Relaxed structures from a DFT study of ZnMe2 adsorbed on fluorinated α-Al2O3(0001), with 15.3 bridging F per nm²

They can include metastable forms and reference structures, such as a clean host or a free molecule. Learned potentials proposed many of the starting structures, and made any amorphous part.

A slab (Al42C2F42H6O42Zn), relaxed in r2SCAN+rVV10 with the first 28 atoms held:
135
Lattice="12.5758 0 0 -6.2879 10.891 0 0 0 27" pbc="T T F"
F 10.91 0.639 5
F 1.387 1.123 5.001
F 3.873 1.349 5.001
F 6.419 2.195 5.001
F 9.472 2.679 5
F -0.618 2.905 5
F 1.928 3.751 5
F 4.981 4.235 5
F 7.466 4.461 5
F -2.563 5.307 5
F 0.489 5.791 5
F 2.975 6.017 5
F 5.521 6.863 5
F -4.002 7.347 5
F -1.516 7.573 5
F 1.03 8.419 5.001
F 4.082 8.903 5
F 6.568 9.129 5
F -3.462 9.975 5
F -0.409 10.459 5
F 2.077 10.684 5
Al 5.391 1.038 5.824
Al 0.899 2.593 5.824
Al 8.984 4.149 5.824
Al 4.492 5.705 5.824
Al 0.001 7.261 5.824
Al -4.49 8.817 5.824
Al 3.594 10.373 5.824
Al 2.696 0.519 6.153
Al 10.78 2.075 6.152
Al 6.289 3.631 6.152
Al 1.797 5.186 6.152
Al -2.694 6.742 6.152
Al 5.39 8.298 6.152
Al 0.899 9.854 6.153
O 4.28 0.076 7.066
O 6.778 0.556 7.066
O 9.605 0.924 7.065
O -0.212 1.632 7.066
O 2.287 2.112 7.066
O 5.113 2.48 7.066
O 7.873 3.188 7.065
O 10.372 3.668 7.065
O 0.622 4.035 7.066
O 3.382 4.744 7.066
O 5.88 5.224 7.066
O 8.706 5.592 7.065
O -1.11 6.3 7.066
O 1.388 6.779 7.066
O 4.215 7.147 7.066
O 6.975 7.856 7.066
O -3.103 8.336 7.065
O -0.276 8.703 7.065
O 2.483 9.411 7.066
O 4.982 9.891 7.065
O -4.768 10.259 7.066
Al 0.001 0 7.88
Al 8.086 1.556 7.881
Al 3.594 3.112 7.881
Al -0.897 4.668 7.881
Al 7.187 6.224 7.88
Al 2.695 7.779 7.881
Al -1.795 9.335 7.881
Al 5.391 1.037 8.426
Al 0.9 2.594 8.425
Al 8.983 4.149 8.424
Al 4.492 5.706 8.425
Al 0.001 7.26 8.426
Al -4.491 8.817 8.425
Al 3.593 10.371 8.425
O 8.362 0.112 9.241
O 11.189 0.482 9.239
O 1.113 0.962 9.242
O 3.871 1.669 9.242
O 6.697 2.039 9.242
O 9.196 2.516 9.238
O -0.621 3.225 9.241
O 2.206 3.594 9.242
O 4.706 4.074 9.242
O 7.463 4.781 9.24
O -2.286 5.15 9.241
O 0.214 5.628 9.242
O 2.972 6.336 9.242
O 5.799 6.706 9.242
O 8.299 7.185 9.241
O -1.52 7.893 9.24
O 1.307 8.261 9.241
O 3.807 8.74 9.242
O 6.565 9.448 9.242
O -3.185 9.818 9.242
O -0.685 10.296 9.24
Al 2.696 0.519 10.163
Al 10.78 2.073 10.152
Al 6.289 3.632 10.159
Al 1.797 5.186 10.163
Al -2.694 6.743 10.16
Al 5.39 8.299 10.163
Al 0.898 9.853 10.163
Al 0.001 0.001 10.476
Al 8.084 1.554 10.478
Al 3.595 3.112 10.477
Al -0.898 4.669 10.479
Al 7.187 6.225 10.475
Al 2.695 7.779 10.477
Al -1.796 9.335 10.477
F 7.05 0.401 11.304
F 9.604 1.241 11.305
F -0.487 1.47 11.309
F 2.566 1.957 11.311
F 5.112 2.799 11.31
F 7.607 3.031 11.305
F -1.936 3.51 11.302
F 0.616 4.352 11.311
F 3.108 4.58 11.311
F 6.16 5.069 11.311
F 8.702 5.909 11.31
F -1.382 6.141 11.304
F 1.666 6.624 11.31
F 4.21 7.467 11.311
F 6.701 7.692 11.31
F -2.827 8.18 11.309
F -0.281 9.019 11.308
F 2.21 9.249 11.31
F 5.259 9.738 11.31
F -4.773 10.579 11.311
F -2.282 10.804 11.31
H -2.28 5.37 13.729
H 8.535 0.732 13.787
H 7.199 1.889 13.778
H -0.959 4.211 13.905
C 8.134 1.622 14.278
Zn 9.391 3.069 14.253
C -1.928 4.515 14.311
H 7.887 1.346 15.306
H -1.763 4.858 15.335

A slab (Al42C2F42H6O42Zn), relaxed in r2SCAN+rVV10 with the first 28 atoms held:
135
Lattice="12.5758 0 0 -6.2879 10.891 0 0 0 27" pbc="T T F"
F 10.91 0.639 5
F 1.387 1.123 5.001
F 3.873 1.349 5.001
F 6.419 2.195 5.001
F 9.472 2.679 5
F -0.618 2.905 5
F 1.928 3.751 5
F 4.981 4.235 5
F 7.466 4.461 5
F -2.563 5.307 5
F 0.489 5.791 5
F 2.975 6.017 5
F 5.521 6.863 5
F -4.002 7.347 5
F -1.516 7.573 5
F 1.03 8.419 5.001
F 4.082 8.903 5
F 6.568 9.129 5
F -3.462 9.975 5
F -0.409 10.459 5
F 2.077 10.684 5
Al 5.391 1.038 5.824
Al 0.899 2.593 5.824
Al 8.984 4.149 5.824
Al 4.492 5.705 5.824
Al 0.001 7.261 5.824
Al -4.49 8.817 5.824
Al 3.594 10.373 5.824
Al 2.696 0.519 6.153
Al 10.78 2.074 6.152
Al 6.289 3.631 6.152
Al 1.797 5.186 6.152
Al -2.694 6.742 6.152
Al 5.39 8.298 6.152
Al 0.899 9.854 6.153
O 4.28 0.076 7.066
O 6.778 0.556 7.066
O 9.604 0.924 7.066
O -0.211 1.632 7.066
O 2.287 2.112 7.066
O 5.113 2.48 7.066
O 7.873 3.188 7.066
O 10.372 3.668 7.065
O 0.622 4.036 7.065
O 3.381 4.744 7.065
O 5.88 5.224 7.065
O 8.707 5.592 7.065
O -1.11 6.3 7.065
O 1.389 6.78 7.066
O 4.215 7.148 7.065
O 6.975 7.856 7.066
O -3.102 8.335 7.066
O -0.276 8.703 7.066
O 2.483 9.412 7.066
O 4.982 9.892 7.065
O -4.767 10.259 7.066
Al 0.001 0 7.881
Al 8.085 1.556 7.881
Al 3.594 3.112 7.88
Al -0.897 4.668 7.88
Al 7.187 6.224 7.881
Al 2.695 7.78 7.881
Al -1.796 9.335 7.881
Al 5.39 1.036 8.425
Al 0.9 2.593 8.425
Al 8.984 4.149 8.425
Al 4.492 5.706 8.425
Al 0.002 7.261 8.425
Al -4.491 8.817 8.426
Al 3.594 10.373 8.426
O 8.361 0.113 9.242
O 11.189 0.483 9.24
O 1.113 0.961 9.242
O 3.87 1.668 9.242
O 6.697 2.038 9.241
O 9.197 2.518 9.241
O -0.621 3.225 9.241
O 2.206 3.594 9.242
O 4.705 4.073 9.239
O 7.463 4.782 9.239
O -2.285 5.15 9.24
O 0.215 5.629 9.242
O 2.972 6.336 9.241
O 5.799 6.706 9.241
O 8.3 7.184 9.242
O -1.519 7.892 9.242
O 1.307 8.262 9.242
O 3.807 8.741 9.241
O 6.565 9.449 9.24
O -3.184 9.817 9.242
O -0.684 10.296 9.242
Al 2.696 0.518 10.163
Al 10.781 2.074 10.161
Al 6.287 3.631 10.153
Al 1.798 5.187 10.163
Al -2.693 6.742 10.16
Al 5.39 8.3 10.162
Al 0.899 9.855 10.164
Al 0.001 0.001 10.477
Al 8.087 1.557 10.478
Al 3.594 3.111 10.476
Al -0.896 4.667 10.474
Al 7.186 6.226 10.477
Al 2.696 7.78 10.477
Al -1.796 9.334 10.477
F 7.056 0.404 11.311
F 9.603 1.24 11.305
F -0.484 1.471 11.309
F 2.566 1.957 11.311
F 5.111 2.8 11.309
F 7.6 3.033 11.303
F -1.927 3.514 11.309
F 0.617 4.354 11.31
F 3.109 4.58 11.31
F 6.156 5.067 11.306
F 8.703 5.901 11.307
F -1.385 6.134 11.311
F 1.667 6.625 11.31
F 4.212 7.465 11.31
F 6.705 7.699 11.302
F -2.825 8.177 11.311
F -0.282 9.022 11.311
F 2.209 9.249 11.31
F 5.258 9.738 11.308
F -4.773 10.577 11.31
F -2.282 10.802 11.311
H 9.489 2.632 13.649
H 6.206 6.329 13.756
H 7.845 6.989 13.79
H 7.873 1.986 13.955
Zn 7.889 4.495 14.237
C 8.61 2.721 14.292
C 7.17 6.272 14.266
H 8.91 2.445 15.306
H 7.014 6.604 15.296

A slab (Al42C2F42H6O42Zn), relaxed in r2SCAN+rVV10 with the first 28 atoms held:
135
Lattice="12.5758 0 0 -6.2879 10.891 0 0 0 27" pbc="T T F"
F 10.91 0.639 5
F 1.387 1.123 5.001
F 3.873 1.349 5.001
F 6.419 2.195 5.001
F 9.472 2.679 5
F -0.618 2.905 5
F 1.928 3.751 5
F 4.981 4.235 5
F 7.466 4.461 5
F -2.563 5.307 5
F 0.489 5.791 5
F 2.975 6.017 5
F 5.521 6.863 5
F -4.002 7.347 5
F -1.516 7.573 5
F 1.03 8.419 5.001
F 4.082 8.903 5
F 6.568 9.129 5
F -3.462 9.975 5
F -0.409 10.459 5
F 2.077 10.684 5
Al 5.391 1.038 5.824
Al 0.899 2.593 5.824
Al 8.984 4.149 5.824
Al 4.492 5.705 5.824
Al 0.001 7.261 5.824
Al -4.49 8.817 5.824
Al 3.594 10.373 5.824
Al 2.696 0.519 6.153
Al 10.78 2.074 6.152
Al 6.289 3.631 6.153
Al 1.797 5.186 6.152
Al -2.694 6.742 6.152
Al 5.391 8.298 6.152
Al 0.899 9.854 6.153
O 4.28 0.076 7.066
O 6.778 0.556 7.066
O 9.605 0.924 7.066
O -0.212 1.632 7.066
O 2.287 2.112 7.066
O 5.114 2.48 7.066
O 7.873 3.188 7.066
O 10.371 3.668 7.066
O 0.622 4.036 7.065
O 3.382 4.744 7.066
O 5.88 5.224 7.066
O 8.707 5.591 7.066
O -1.11 6.3 7.065
O 1.388 6.78 7.065
O 4.215 7.148 7.065
O 6.975 7.856 7.065
O -3.103 8.336 7.066
O -0.277 8.704 7.066
O 2.483 9.412 7.066
O 4.982 9.891 7.066
O -4.767 10.259 7.066
Al 0.001 0 7.881
Al 8.085 1.556 7.881
Al 3.594 3.111 7.881
Al -0.898 4.668 7.88
Al 7.187 6.224 7.88
Al 2.696 7.779 7.881
Al -1.796 9.336 7.882
Al 5.391 1.038 8.426
Al 0.899 2.592 8.425
Al 8.984 4.149 8.426
Al 4.493 5.705 8.425
Al 0 7.263 8.425
Al -4.49 8.817 8.425
Al 3.594 10.373 8.426
O 8.361 0.114 9.241
O 11.188 0.482 9.242
O 1.112 0.96 9.241
O 3.87 1.669 9.242
O 6.697 2.039 9.242
O 9.197 2.518 9.242
O -0.621 3.224 9.242
O 2.205 3.594 9.24
O 4.706 4.073 9.241
O 7.463 4.78 9.242
O -2.285 5.15 9.242
O 0.213 5.628 9.239
O 2.971 6.338 9.237
O 5.8 6.705 9.24
O 8.3 7.184 9.242
O -1.519 7.892 9.242
O 1.307 8.262 9.242
O 3.808 8.74 9.242
O 6.565 9.447 9.241
O -3.184 9.817 9.242
O -0.684 10.296 9.242
Al 1.796 5.187 10.15
Al 2.695 0.519 10.163
Al 10.78 2.074 10.164
Al 6.288 3.631 10.162
Al -2.693 6.742 10.163
Al 5.391 8.297 10.16
Al 0.899 9.855 10.163
Al 8.085 1.556 10.477
Al 3.593 3.112 10.479
Al -0.897 4.667 10.475
Al 7.188 6.223 10.476
Al 2.695 7.781 10.478
Al -1.795 9.336 10.477
Al -6.288 10.89 10.477
F 7.055 0.402 11.31
F 9.6 1.243 11.311
F -0.485 1.468 11.311
F 2.56 1.958 11.306
F 5.108 2.8 11.312
F 7.599 3.025 11.311
F -1.924 3.513 11.312
F 0.621 4.356 11.309
F 3.113 4.594 11.298
F 6.157 5.07 11.311
F 8.702 5.91 11.311
F -1.381 6.136 11.311
F 1.663 6.622 11.304
F 4.213 7.457 11.304
F 6.701 7.691 11.31
F -2.824 8.18 11.311
F -0.28 9.021 11.311
F 2.212 9.252 11.307
F 5.259 9.733 11.31
F -4.773 10.576 11.31
F -2.282 10.805 11.31
H 2.127 3.229 13.724
H 1.658 7.842 13.825
H 3.417 8.015 13.801
H 3.882 3.384 13.86
C 2.93 3.702 14.295
Zn 2.762 5.611 14.266
C 2.584 7.519 14.306
H 2.888 3.309 15.313
H 2.564 7.885 15.336
